Relaxed structures: Pb3Ba on amorphous Al2O3

The learned potential PET-MAD made the oxide and the electrode by melting and quenching. DFT then relaxed the atoms toward forces of 0.1 eV/Å.

A periodic stack of oxide and electrode (Al58Ba8O87Pb23), relaxed in r2SCAN:
176
Lattice="10.5 0 0 0 10.5 0 0 0 27.8248" pbc="T T T"
Al 3.075 6.385 0.233
O 6.441 3.85 0.255
O 9.185 5.128 0.386
Al 0.624 0.998 0.465
O 6.472 6.321 0.46
Al 6.055 2.176 0.612
O 3.744 4.651 0.575
O 4.285 1.825 0.683
Al 3.83 0.084 0.881
O 1.991 10.338 0.85
Al 3.086 3.099 0.992
O 1.37 6.46 1.04
Al 7.515 5.034 1.103
Al 5.929 7.974 1.103
Al 1.367 8.404 1.091
O 10.039 8.673 1.256
O 4.252 7.204 1.497
Al 10.384 5.739 1.574
O 5.249 9.88 1.72
O 10.45 1.617 1.968
O 6.501 1.838 2.283
O 6.944 8.001 2.536
O 9.246 6.671 2.564
O 8.355 10.202 2.579
O 2.585 2.865 2.705
O 0.461 4.564 2.742
O 2.164 8.353 2.73
Al 6.594 0.082 2.779
O 7.651 4.553 2.795
Al 8.772 8.434 2.774
Al 0.807 2.857 2.928
Al 3.502 7.086 3.125
Al 9.503 0.892 3.416
Al 6.913 3.114 3.638
O 2.927 5.502 3.71
Al 8.362 5.883 3.928
O 8.139 1.838 4.162
O 5.185 3.441 4.191
Al 3.346 3.646 4.23
Al 6.382 7.999 4.236
Al 1.325 8.881 4.174
O 0.147 2.083 4.336
Al 1.095 5.444 4.308
O 10.423 9.971 4.271
O 4.517 7.848 4.421
O 6.334 9.858 4.398
O 8.392 7.969 4.561
O 6.678 6.255 4.69
O 1.113 7.226 4.837
O 9.783 5.382 4.882
O 1.717 3.96 5.197
O 7.394 3.794 5.444
O 2.363 9.657 5.355
O 3.646 2.225 5.648
Al 0.68 2.669 5.912
Al 3.7 8.584 5.868
Al 8.253 2.224 5.95
Al 5.282 2.916 6
Al 6.273 10.318 6.127
Al 10.452 10.379 6.119
Al 6.71 5.272 6.154
Al 8.521 7.972 6.349
O 6.482 1.592 6.378
Al 3.05 0.723 6.505
O 1.223 1.097 6.547
O 4.562 9.999 6.463
O 9.008 0.723 6.558
Al 9.652 5.111 6.635
O 9.683 3.322 6.665
Al 1.11 7.375 6.66
O 10.228 8.641 6.741
O 5.307 4.504 6.867
O 8.174 6.178 6.883
O 2.855 7.466 6.903
O 7.234 9.026 6.894
O 0.519 5.906 7.337
Ba 3.409 5.491 8.621
Pb 3.82 1.357 9.224
Ba 8.225 10.355 9.276
Pb 2.805 9.047 9.792
Pb 1.381 2.862 10.144
Pb 5.724 8.207 11.129
Pb 6.189 5.123 11.686
Pb 0.277 8.841 11.712
Pb 7.141 2.008 11.954
Ba 9.994 5.038 12.064
Pb 3.049 4.824 12.164
Pb 10.216 1.338 12.365
Ba 3.395 1.171 12.736
Pb 3.123 7.936 12.895
Pb 6.599 9.894 13.854
Pb 7.462 6.861 14.051
Pb 7.012 2.875 14.932
Pb 1.991 4.673 15.066
Pb 5.08 5.357 15.216
Ba 0.32 8.599 15.338
Pb 0.262 1.817 15.53
Pb 9.364 4.789 15.77
Pb 3.922 2.379 16.273
Pb 4.44 9.931 16.341
Pb 8.001 0.414 16.444
Pb 3.428 7.225 17.021
Ba 7.101 7.58 17.88
Pb 5.012 4.568 18.339
Ba 1.39 4.272 18.596
Pb 8.152 4.234 18.824
Ba 6.699 1.125 20.021
O 0.702 2.725 20.521
O 6.744 7.756 20.686
O 3.763 8.87 20.686
O 9.009 0.274 21.093
Al 10.446 1.277 21.114
O 1.845 5.329 21.118
Al 6.276 5.086 21.184
O 0.88 10.207 21.17
Al 5.104 7.984 21.344
O 6.071 3.34 21.433
O 9.776 7.575 21.466
O 4.753 6.114 21.575
Al 2.387 9.392 21.561
Al 0.717 6.542 21.756
Al 7.974 7.36 21.89
Al 0.82 3.681 22.027
Al 9.782 9.409 21.993
Al 3.415 5.038 22.253
O 1.84 7.825 22.331
O 5.509 9.248 22.643
O 7.056 1.136 22.733
O 10.103 2.271 22.714
O 2.461 3.475 22.662
O 7.315 5.88 22.706
O 0.14 5.212 22.907
O 8.215 8.831 22.897
Al 5.932 2.641 23.055
O 2.764 10.352 23.055
Al 8.519 1.927 23.504
O 4.706 4.033 23.502
Al 7.038 9.995 23.501
O 0.056 9.775 23.629
O 4.618 1.488 23.741
O 3.171 5.947 23.832
Al 4.443 10.099 23.805
O 7.446 3.311 23.905
Al 3.365 2.728 23.993
Al 2.459 7.504 23.956
Al 1.423 0.315 24.139
Al 7.352 5.024 24.324
Al 0.062 5.656 24.598
O 0.847 7.246 24.732
O 3.563 8.642 24.737
O 8.49 0.735 24.809
O 1.81 1.908 24.759
O 5.977 9.97 24.947
Al 4.27 5.124 25.004
Al 0.031 8.809 25.147
O 8.885 5.413 25.192
O 6.029 5.125 25.538
O 3.335 3.67 25.575
O 1.429 9.868 25.691
O 0.649 4.549 25.893
Al 1.733 3.136 26.073
O 9.337 8.377 26.242
Al 2.942 9.149 26.309
Al 8.495 1.297 26.458
O 4.053 6.161 26.537
O 9.147 2.83 26.634
Al 9.471 4.457 26.602
Al 6.066 10.067 26.677
O 4.303 10.003 27.063
O 6.81 1.131 27.185
Al 5.409 5.209 27.328
O 9.623 0.328 27.484
O 2.409 8.032 27.492
O 7.054 8.978 27.729
Al 8.939 9.147 27.705
O 1.653 2.491 27.755

A periodic stack of oxide and electrode (Al58Ba8O87Pb23), relaxed in r2SCAN:
176
Lattice="10.5 0 0 0 10.5 0 0 0 27.6861" pbc="T T T"
O 1.337 4.927 0.068
O 4.246 5.396 0.143
O 4.877 2.46 0.23
O 7.085 4.047 0.438
O 10.453 7.446 0.377
Al 6.086 8.755 0.436
O 6.199 10.47 0.379
Al 5.392 4.132 0.646
O 0.662 1.733 0.858
O 7.811 8.3 0.879
Al 0.85 3.497 1.111
Al 2.757 5.351 1.151
Al 5.995 1.398 1.262
O 4.666 8.435 1.396
O 0.834 9.599 1.379
Al 8.166 3.598 1.703
O 2.468 3.732 1.901
O 7.666 1.84 1.965
O 9.91 4.003 2.014
O 1.934 6.605 2.093
Al 0.592 7.902 2.12
Al 1.073 0.618 2.241
O 5.033 4.202 2.431
Al 7.946 7.887 2.608
O 4.997 1.554 2.75
O 9.493 7.064 2.811
Al 3.661 2.909 2.945
O 6.411 7.043 2.869
O 2.575 1.094 2.999
O 7.807 4.761 2.979
Al 4.838 7.899 3.022
Al 8.363 0.692 3.145
O 10.146 0.663 3.264
Al 6.162 5.31 3.291
O 7.806 9.49 3.422
Al 9.526 5.314 3.481
Al 4.061 0.384 3.693
O 3.981 6.549 3.763
Al 2.175 6.577 3.912
O 1.249 8.196 3.905
O 0.681 5.508 4.235
O 4.652 9.274 4.16
O 3.174 3.423 4.622
O 8.266 1.325 4.781
O 6.001 5.326 5.006
Al 10.183 0.819 5.073
O 0.233 2.494 5.223
O 4.114 1.052 5.3
O 8.915 4.917 5.264
Al 7.899 9.15 5.273
O 7.808 7.46 5.393
Al 0.594 8.828 5.467
O 9.539 9.688 5.547
Al 4.396 5.974 5.663
O 2.568 6.111 5.7
O 1.307 10.489 5.656
Al 1.713 3.294 5.785
Al 7.466 5.848 5.912
Al 4.237 2.789 6.025
Al 0.82 5.945 6.001
Al 9.556 3.507 6.146
Al 5.01 9.208 6.063
O 6.652 10.128 6.141
Al 7.301 1.459 6.283
Al 2.787 0.555 6.432
O 4.919 7.492 6.4
O 5.921 2.517 6.562
O 0.562 7.533 6.611
O 0.586 4.375 6.768
O 4.4 4.492 6.812
O 2.658 2.273 6.879
O 8.582 2.423 7.071
O 3.67 9.738 7.101
O 7.229 5.113 7.483
Al 5.886 3.995 7.723
Ba 2.943 7.605 8.388
Ba 8.879 4.518 9.52
Pb 9.408 8.353 9.712
Pb 0.166 0.859 9.917
Pb 1.99 4.025 10.235
Pb 5.358 2.902 10.325
Pb 5.482 6.073 11.122
Pb 7.914 1.619 11.219
Pb 6.74 9.294 11.195
Pb 2.945 1.205 11.544
Pb 0.939 7.106 11.68
Pb 3.726 8.509 11.965
Pb 8.299 6.855 12.313
Pb 0.136 2.737 12.383
Pb 3.165 5.095 12.944
Ba 9.811 9.88 13.655
Ba 5.754 2.378 13.988
Pb 2.21 2.175 14.809
Ba 10.308 5.266 14.851
Ba 5.87 7.103 14.852
Pb 2.297 7.946 15.019
Pb 3.204 4.973 16.064
Pb 8.726 2.126 16.152
Pb 6.87 10.137 16.221
Pb 3.77 10.363 16.484
Pb 0.711 0.036 16.908
Pb 8.969 8.014 17.181
Pb 7.947 4.79 17.609
Pb 8.545 0.344 18.653
Ba 0.78 3.48 18.844
Al 7.714 2.948 19.896
Ba 6.691 7.702 19.856
O 9.326 2.964 20.633
O 3.835 7.722 20.748
O 2.098 5.087 20.812
O 5.737 9.946 20.954
O 6.298 2.528 21.11
Al 2.468 6.74 21.184
O 0.885 7.698 21.193
O 1.348 2.42 21.49
O 8.168 6.051 21.567
Al 4.333 9.162 21.607
O 2.856 10.215 21.571
Al 6.493 0.827 21.716
O 8.707 8.585 21.745
O 0.097 0.16 21.778
Al 9.568 7.103 21.772
Al 1.276 9.363 21.789
Al 10.056 1.966 21.857
O 3.753 2.797 22.003
Al 2.279 3.867 22.009
O 8.194 0.953 22.163
Al 2.649 1.365 22.194
Al 5.428 3.488 22.415
O 5.298 5.331 22.363
Al 9.088 10.035 22.522
Al 7.083 5.526 22.812
O 2.772 6.63 22.991
O 7.275 3.812 23.206
O 5.66 0.687 23.325
O 10.199 6.608 23.338
O 4.739 8.543 23.265
Al 4.599 6.681 23.499
O 1.303 8.929 23.532
O 10.109 2.582 23.574
O 1.977 1.045 23.808
O 2.091 3.942 23.8
Al 1.333 7.192 23.854
O 6.545 6.7 24.059
O 9.504 10.123 24.246
Al 8.572 3.183 24.275
O 5.004 3.284 24.259
Al 5.132 9.768 24.631
Al 0.799 10.313 24.63
Al 5.899 1.825 24.672
Al 1.251 2.484 24.661
Al 3.543 4.099 24.883
Al 9.654 6.133 24.982
O 7.656 1.773 25.118
O 4.089 5.828 25.106
O 9.049 4.575 25.183
O 6.911 9.443 25.176
O 0.852 6.505 25.439
Al 7.035 7.664 25.421
Al 8.329 0.104 25.494
O 4.827 0.825 25.634
O 0.469 1.327 25.782
O 4.114 8.736 25.772
O 8.722 7.409 25.891
O 2.796 2.885 25.954
O 1.167 9.409 26.143
Al 4.293 6.853 26.604
Al 3.737 1.603 26.794
O 5.99 7.423 26.836
Al 2.778 9.16 26.834
O 9.257 10.121 26.973
Al 1.129 6.572 27.14
Al 0.63 0.328 27.28
O 2.689 7.384 27.282
O 2.731 0.328 27.448
Al 9.142 8.387 27.39

A periodic stack of oxide and electrode (Al58Ba8O87Pb23), relaxed in r2SCAN:
176
Lattice="10.5 0 0 0 10.5 0 0 0 27.7233" pbc="T T T"
O 1.669 1.478 0.043
Al 1.365 8.207 0.068
O 4.435 2.768 0.245
O 7.803 9.678 0.225
Al 3.531 1.253 0.342
O 5.483 7.508 0.522
Al 9.151 5.305 0.604
Al 1.905 5.549 0.628
O 4.887 10.442 0.704
O 8.547 3.601 0.836
Al 4.239 8.797 0.812
Al 6.006 3.22 0.883
Al 9.652 9.634 0.914
Al 6.588 0.047 1.152
O 9.689 0.86 1.168
O 6.938 1.757 1.182
O 0.251 5.119 1.235
O 8.014 6.409 1.152
O 1.014 9.589 1.166
O 2.14 7.148 1.46
Al 1.057 0.877 1.658
Al 6.413 6.421 1.675
O 5.589 4.775 1.803
Al 8.738 2.142 1.931
O 2.884 1.335 2.183
O 2.436 4.55 2.202
O 9.313 8.733 2.381
O 0.186 2.548 2.631
O 3.863 8.898 2.572
Al 0.736 4.246 2.735
Al 4.067 4.735 2.823
O 6.634 9.726 2.8
Al 2.753 7.573 3.024
O 6.7 7.141 3.328
O 4.044 6.39 3.446
Al 7.874 8.524 3.386
O 0.676 0.139 3.461
O 8.045 1.953 3.501
Al 3.54 1.974 3.716
Al 0.045 9.009 3.661
Al 5.035 9.664 3.708
O 4.966 0.895 4.08
O 4.376 3.54 4.054
O 1.411 7.927 4.135
Al 0.486 1.699 4.208
O 0.067 4.707 4.243
Al 6.771 1.396 4.537
Al 5.376 6.919 4.518
O 2.051 2.481 4.663
O 9.096 8.562 4.731
O 4.973 8.523 5.035
O 7.374 0.105 5.545
O 10.127 1.318 5.649
O 5.708 5.6 5.598
O 6.46 2.684 5.695
O 2.293 5.703 5.7
Al 2.239 3.958 5.857
Al 10.112 4.991 5.885
Al 1.496 7.234 5.872
Al 5.16 3.881 5.98
O 10.32 6.721 6.322
O 8.479 4.607 6.442
Al 9.057 7.989 6.434
Al 8.778 0.401 6.459
O 3.652 3.442 6.724
O 0.652 3.738 6.758
Al 7.045 5.676 6.85
O 7.529 7.318 6.867
O 1.874 8.635 6.857
Al 7.554 3.141 7.033
Al 0.039 2.139 7.19
O 9.647 9.506 7.211
O 8.754 1.943 7.531
O 6.286 4.24 7.6
Ba 4.593 8.612 7.816
Al 0.905 9.693 7.932
O 1.081 0.998 7.971
Ba 3.14 2.48 9.138
Pb 6.388 0.701 9.595
Pb 2.457 5.986 10.008
Pb 5.846 5.874 10.321
Pb 1.685 9.039 10.659
Pb 6.666 8.552 11.27
Pb 6.519 3.087 11.55
Pb 9.579 4.178 11.622
Pb 9.668 7.24 11.685
Pb 4.34 0.203 11.823
Ba 9.245 0.412 11.868
Pb 3.67 4.047 12.426
Pb 3.808 7.362 12.36
Pb 1.221 2.402 13.313
Pb 0.279 5.373 14.423
Ba 6.996 5.85 14.365
Pb 6.633 9.506 14.507
Pb 6.993 2.151 14.71
Ba 2.539 9.553 14.678
Pb 9.782 8.508 15.014
Pb 3.496 5.529 15.221
Pb 9.972 1.163 15.677
Pb 2.212 2.582 16.429
Pb 4.669 0.531 17.054
Pb 4.726 7.85 17.186
Pb 7.841 8.611 17.588
Ba 0.96 6.129 17.948
Pb 7.571 1.324 17.962
Ba 5.069 3.93 17.985
Ba 0.476 0.372 19.208
O 9.254 5.652 19.546
Al 9.053 7.378 19.818
O 0.176 8.115 20.229
O 10.207 2.549 20.328
Al 9.951 4.298 20.409
O 1.139 4.889 20.383
O 4.1 3.741 20.661
O 2.34 0.955 21.128
O 8.725 0.395 21.21
O 8.164 7.875 21.286
Al 3.129 2.499 21.468
O 6.375 5.793 21.517
Al 9.139 2.029 21.621
O 8.654 3.826 21.723
Al 4.915 4.843 21.764
Al 2.029 5.211 21.799
Al 0.886 8.149 21.814
O 2.556 8.772 22.069
Al 8.642 9.416 22.072
O 3.599 5.984 22.196
Al 3.183 0.012 22.371
Al 7.393 4.701 22.536
Al 6.901 7.343 22.469
O 2.231 3.599 22.619
O 1.048 6.523 22.593
O 4.149 1.628 22.656
O 10.283 9.129 22.848
O 5.918 3.744 22.943
O 5.313 7.931 23.002
Al 3.595 7.615 23.055
O 7.369 9.133 23.269
O 9.309 1.805 23.428
O 7.702 6.089 23.618
Al 5.273 2.305 23.836
O 3.991 9.937 23.841
Al 5.766 9.498 24.011
O 6.422 0.974 24.313
O 9.961 4.709 24.294
Al 0.651 6.019 24.252
Al 2.507 3.514 24.381
Al 8.179 1.013 24.642
Al 10.044 2.981 24.581
Al 10.408 9.113 24.642
O 2.13 5.186 24.73
O 2.978 7.673 24.741
O 10.068 7.315 24.825
O 1.218 2.431 25.033
O 4.159 3.213 25.006
Al 8.65 6.19 25.126
O 1.319 9.939 25.304
O 8.921 9.986 25.264
Al 3.435 9.388 25.55
O 8.75 2.373 25.739
O 5.327 8.89 25.678
O 4.815 5.955 25.932
Al 2.958 6.264 25.935
O 7.542 7.386 26.013
Al 1.717 1.005 26.074
O 3.432 0.617 26.257
Al 5.792 7.338 26.4
Al 4.574 4.113 26.574
O 8.867 5.117 26.558
Al 8.41 8.815 26.557
Al 8.073 3.557 26.817
O 6.366 3.857 26.943
O 1.438 6.647 26.881
O 3.089 4.874 27.221
O 3.067 8.672 27.233
O 10.012 8.528 27.261
